Relaxed structures from a DFT study of C on O's site in MgO (Fm-3m)

They can include metastable forms, forms that only their symmetry keeps from distorting, and reference structures, such as a clean host or a free molecule. Many lattices were held, and may come from another functional. Learned potentials proposed many of the starting structures, and made any amorphous part.

A supercell with the defect (1 C, 39 Mg and 38 O atoms, charge -2), relaxed in r2SCAN:
78
Lattice="-6.3057 4.2038 -6.3057 4.2038 6.3057 -6.3057 6.3057 -4.2038 -6.3057" pbc="T T T"
Mg 2.099 4.197 -14.714
O 4.219 4.183 -14.714
Mg 6.306 4.204 -14.714
O 2.175 6.227 -14.714
Mg 4.201 6.3 -14.714
Mg 0 8.408 -12.658
O 0.009 2.113 -12.623
Mg 2.107 2.105 -12.607
O 4.207 2.106 -12.617
Mg 6.305 2.097 -12.613
O 8.404 2.105 -12.617
Mg -0.004 4.201 -12.607
O 2.093 4.192 -12.623
Mg 4.199 4.205 -12.613
O 6.306 4.204 -12.616
Mg 2.088 6.318 -12.624
O -0.001 6.231 -12.537
O 6.305 2.027 -10.584
O -2.027 2.101 -10.584
O 4.129 4.205 -10.584
O 0.004 -0.003 -10.504
Mg 2.103 0.005 -10.508
O 4.201 -0.004 -10.505
Mg 6.301 -0.003 -10.515
O 8.399 -0.011 -10.498
Mg 0.003 2.098 -10.514
O 2.091 2.111 -10.498
Mg 4.216 2.116 -10.497
Mg 8.394 2.114 -10.497
Mg -2.114 4.19 -10.497
O 0.012 4.195 -10.498
Mg 2.099 4.209 -10.515
Mg 6.306 4.204 -10.464
O -2.099 6.309 -10.505
Mg -0.001 6.301 -10.508
O 2.098 6.309 -10.505
Mg 4.218 6.294 -10.497
Mg -2.107 8.408 -10.508
O 0 8.408 -10.506
O 4.189 -2.081 -8.408
Mg 6.309 -2.095 -8.408
O 2.081 -0.015 -8.408
Mg 4.198 0.003 -8.408
O 6.3 -0.002 -8.408
O 4.126 2.029 -8.408
Mg -2.148 2.101 -8.408
O 0.002 2.096 -8.408
Mg 2.095 2.105 -8.408
Mg 6.305 2.148 -8.408
Mg -4.204 4.158 -8.408
Mg 0.007 4.201 -8.408
O 2.1 4.21 -8.408
Mg 4.25 4.205 -8.408
C 6.306 4.204 -8.408
O -2.023 4.277 -8.408
O -4.198 6.308 -8.408
Mg -2.096 6.303 -8.408
O 0.021 6.321 -8.408
Mg 2.105 6.312 -8.408
Mg 4.209 -2.103 -6.308
O 0.004 -0.003 -6.311
Mg 2.103 0.005 -6.308
O 4.201 -0.004 -6.311
Mg 0.003 2.098 -6.302
O 2.091 2.111 -6.318
Mg 4.216 2.116 -6.318
Mg -2.114 4.19 -6.319
O 0.012 4.195 -6.318
Mg 2.099 4.209 -6.301
Mg 4.218 6.294 -6.318
O -2.027 2.101 -6.232
O 4.129 4.205 -6.232
O -4.202 4.279 -6.232
O 2.104 0.075 -4.279
Mg -2.097 2.101 -4.203
O 0.009 2.113 -4.193
Mg 2.107 2.105 -4.209
O -0.073 0.079 -2.102

A supercell with the defect (1 C, 39 Mg and 38 O atoms, charge -2), relaxed in HSE06:
78
Lattice="-6.3057 4.2038 -6.3057 4.2038 6.3057 -6.3057 6.3057 -4.2038 -6.3057" pbc="T T T"
Mg 2.099 4.197 -14.714
O 4.219 4.183 -14.714
Mg 6.306 4.204 -14.714
O 2.175 6.227 -14.714
Mg 4.201 6.3 -14.714
Mg 0 8.408 -12.658
O 0.009 2.113 -12.623
Mg 2.107 2.105 -12.607
O 4.207 2.106 -12.617
Mg 6.305 2.097 -12.613
O 8.404 2.105 -12.617
Mg -0.004 4.201 -12.607
O 2.093 4.192 -12.623
Mg 4.199 4.205 -12.613
O 6.306 4.204 -12.616
Mg 2.088 6.318 -12.624
O -0.001 6.231 -12.537
O 6.305 2.027 -10.584
O -2.027 2.101 -10.584
O 4.129 4.205 -10.584
O 0.004 -0.003 -10.504
Mg 2.103 0.005 -10.508
O 4.201 -0.004 -10.505
Mg 6.301 -0.003 -10.515
O 8.399 -0.011 -10.498
Mg 0.003 2.098 -10.514
O 2.091 2.111 -10.498
Mg 4.216 2.116 -10.497
Mg 8.394 2.114 -10.497
Mg -2.114 4.19 -10.497
O 0.012 4.195 -10.498
Mg 2.099 4.209 -10.515
Mg 6.306 4.204 -10.464
O -2.099 6.309 -10.505
Mg -0.001 6.301 -10.508
O 2.098 6.309 -10.505
Mg 4.218 6.294 -10.497
Mg -2.107 8.408 -10.508
O 0 8.408 -10.506
O 4.189 -2.081 -8.408
Mg 6.309 -2.095 -8.408
O 2.081 -0.015 -8.408
Mg 4.198 0.003 -8.408
O 6.3 -0.002 -8.408
O 4.126 2.029 -8.408
Mg -2.148 2.101 -8.408
O 0.002 2.096 -8.408
Mg 2.095 2.105 -8.408
Mg 6.305 2.148 -8.408
Mg -4.204 4.158 -8.408
Mg 0.007 4.201 -8.408
O 2.1 4.21 -8.408
Mg 4.25 4.205 -8.408
C 6.306 4.204 -8.408
O -2.023 4.277 -8.408
O -4.198 6.308 -8.408
Mg -2.096 6.303 -8.408
O 0.021 6.321 -8.408
Mg 2.105 6.312 -8.408
Mg 4.209 -2.103 -6.308
O 0.004 -0.003 -6.311
Mg 2.103 0.005 -6.308
O 4.201 -0.004 -6.311
Mg 0.003 2.098 -6.302
O 2.091 2.111 -6.318
Mg 4.216 2.116 -6.318
Mg -2.114 4.19 -6.319
O 0.012 4.195 -6.318
Mg 2.099 4.209 -6.301
Mg 4.218 6.294 -6.318
O -2.027 2.101 -6.232
O 4.129 4.205 -6.232
O -4.202 4.279 -6.232
O 2.104 0.075 -4.279
Mg -2.097 2.101 -4.203
O 0.009 2.113 -4.193
Mg 2.107 2.105 -4.209
O -0.073 0.079 -2.102

A supercell with the defect (1 C, 39 Mg and 38 O atoms, charge -2), relaxed in PBEsol:
78
Lattice="-6.3057 4.2038 -6.3057 4.2038 6.3057 -6.3057 6.3057 -4.2038 -6.3057" pbc="T T T"
Mg 2.099 4.196 -14.714
O 4.219 4.183 -14.714
Mg 6.306 4.204 -14.714
O 2.174 6.228 -14.714
Mg 4.201 6.3 -14.714
Mg 0 8.408 -12.655
O 0.01 2.113 -12.624
Mg 2.107 2.106 -12.606
O 4.207 2.106 -12.617
Mg 6.304 2.097 -12.615
O 8.404 2.105 -12.617
Mg -0.005 4.2 -12.606
O 2.093 4.193 -12.624
Mg 4.199 4.205 -12.615
O 6.306 4.204 -12.616
Mg 2.087 6.318 -12.625
O -0.001 6.231 -12.538
O 6.304 2.028 -10.584
O -2.028 2.1 -10.583
O 4.13 4.205 -10.583
O 0.004 -0.003 -10.504
Mg 2.104 0.005 -10.507
O 4.201 -0.004 -10.505
Mg 6.301 -0.004 -10.515
O 8.398 -0.011 -10.498
Mg 0.004 2.097 -10.515
O 2.091 2.112 -10.498
Mg 4.217 2.116 -10.497
Mg 8.393 2.115 -10.497
Mg -2.114 4.189 -10.497
O 0.011 4.194 -10.498
Mg 2.098 4.209 -10.515
Mg 6.306 4.204 -10.466
O -2.099 6.309 -10.505
Mg -0.001 6.301 -10.507
O 2.099 6.309 -10.505
Mg 4.219 6.293 -10.497
Mg -2.107 8.409 -10.507
O 0 8.408 -10.505
O 4.189 -2.081 -8.408
Mg 6.309 -2.094 -8.408
O 2.081 -0.015 -8.408
Mg 4.198 0.002 -8.408
O 6.3 -0.002 -8.408
O 4.127 2.03 -8.408
Mg -2.146 2.101 -8.408
O 0.002 2.096 -8.408
Mg 2.095 2.105 -8.408
Mg 6.305 2.146 -8.408
Mg -4.204 4.16 -8.408
Mg 0.008 4.201 -8.408
O 2.1 4.21 -8.408
Mg 4.248 4.205 -8.408
C 6.306 4.204 -8.408
O -2.024 4.275 -8.408
O -4.197 6.308 -8.408
Mg -2.096 6.303 -8.408
O 0.021 6.321 -8.408
Mg 2.104 6.312 -8.408
Mg 4.209 -2.103 -6.309
O 0.004 -0.003 -6.311
Mg 2.104 0.005 -6.309
O 4.201 -0.004 -6.311
Mg 0.004 2.097 -6.301
O 2.091 2.112 -6.318
Mg 4.217 2.116 -6.319
Mg -2.115 4.189 -6.319
O 0.011 4.194 -6.318
Mg 2.098 4.209 -6.301
Mg 4.219 6.293 -6.319
O -2.028 2.1 -6.233
O 4.13 4.206 -6.233
O -4.202 4.278 -6.232
O 2.104 0.075 -4.278
Mg -2.096 2.1 -4.201
O 0.01 2.113 -4.192
Mg 2.107 2.106 -4.21
O -0.072 0.078 -2.102

A supercell with the defect (1 C, 39 Mg and 38 O atoms, charge -2), relaxed in RPBE:
78
Lattice="-6.3057 4.2038 -6.3057 4.2038 6.3057 -6.3057 6.3057 -4.2038 -6.3057" pbc="T T T"
Mg 2.098 4.197 -14.714
O 4.218 4.184 -14.714
Mg 6.306 4.204 -14.714
O 2.171 6.231 -14.714
Mg 4.201 6.301 -14.714
Mg 0 8.408 -12.66
O 0.009 2.112 -12.623
Mg 2.108 2.105 -12.607
O 4.207 2.105 -12.616
Mg 6.304 2.098 -12.614
O 8.405 2.105 -12.617
Mg -0.005 4.2 -12.607
O 2.093 4.194 -12.623
Mg 4.199 4.206 -12.614
O 6.306 4.204 -12.615
Mg 2.087 6.319 -12.626
O -0.001 6.234 -12.54
O 6.304 2.03 -10.582
O -2.031 2.101 -10.58
O 4.133 4.205 -10.581
O 0.003 -0.003 -10.505
Mg 2.104 0.004 -10.507
O 4.201 -0.003 -10.505
Mg 6.3 -0.003 -10.515
O 8.399 -0.01 -10.498
Mg 0.004 2.097 -10.514
O 2.092 2.111 -10.498
Mg 4.217 2.117 -10.496
Mg 8.392 2.115 -10.496
Mg -2.115 4.189 -10.496
O 0.01 4.195 -10.498
Mg 2.098 4.21 -10.515
Mg 6.306 4.204 -10.462
O -2.099 6.309 -10.505
Mg -0.002 6.301 -10.507
O 2.099 6.309 -10.505
Mg 4.219 6.292 -10.496
Mg -2.106 8.409 -10.507
O 0 8.408 -10.507
O 4.19 -2.082 -8.408
Mg 6.31 -2.095 -8.408
O 2.082 -0.015 -8.408
Mg 4.199 0.003 -8.408
O 6.3 0 -8.408
O 4.129 2.033 -8.408
Mg -2.15 2.101 -8.408
O 0 2.096 -8.408
Mg 2.095 2.106 -8.408
Mg 6.305 2.15 -8.408
Mg -4.204 4.156 -8.408
Mg 0.008 4.2 -8.408
O 2.102 4.21 -8.408
Mg 4.251 4.205 -8.408
C 6.306 4.204 -8.408
O -2.027 4.273 -8.408
O -4.198 6.306 -8.408
Mg -2.097 6.303 -8.408
O 0.02 6.321 -8.408
Mg 2.105 6.311 -8.408
Mg 4.209 -2.104 -6.308
O 0.003 -0.003 -6.311
Mg 2.104 0.004 -6.309
O 4.201 -0.003 -6.311
Mg 0.004 2.097 -6.302
O 2.092 2.111 -6.318
Mg 4.218 2.117 -6.32
Mg -2.115 4.189 -6.32
O 0.01 4.195 -6.318
Mg 2.099 4.21 -6.301
Mg 4.219 6.292 -6.32
O -2.03 2.101 -6.235
O 4.133 4.205 -6.235
O -4.202 4.276 -6.235
O 2.104 0.072 -4.276
Mg -2.097 2.1 -4.202
O 0.009 2.112 -4.193
Mg 2.108 2.106 -4.209
O -0.069 0.075 -2.102
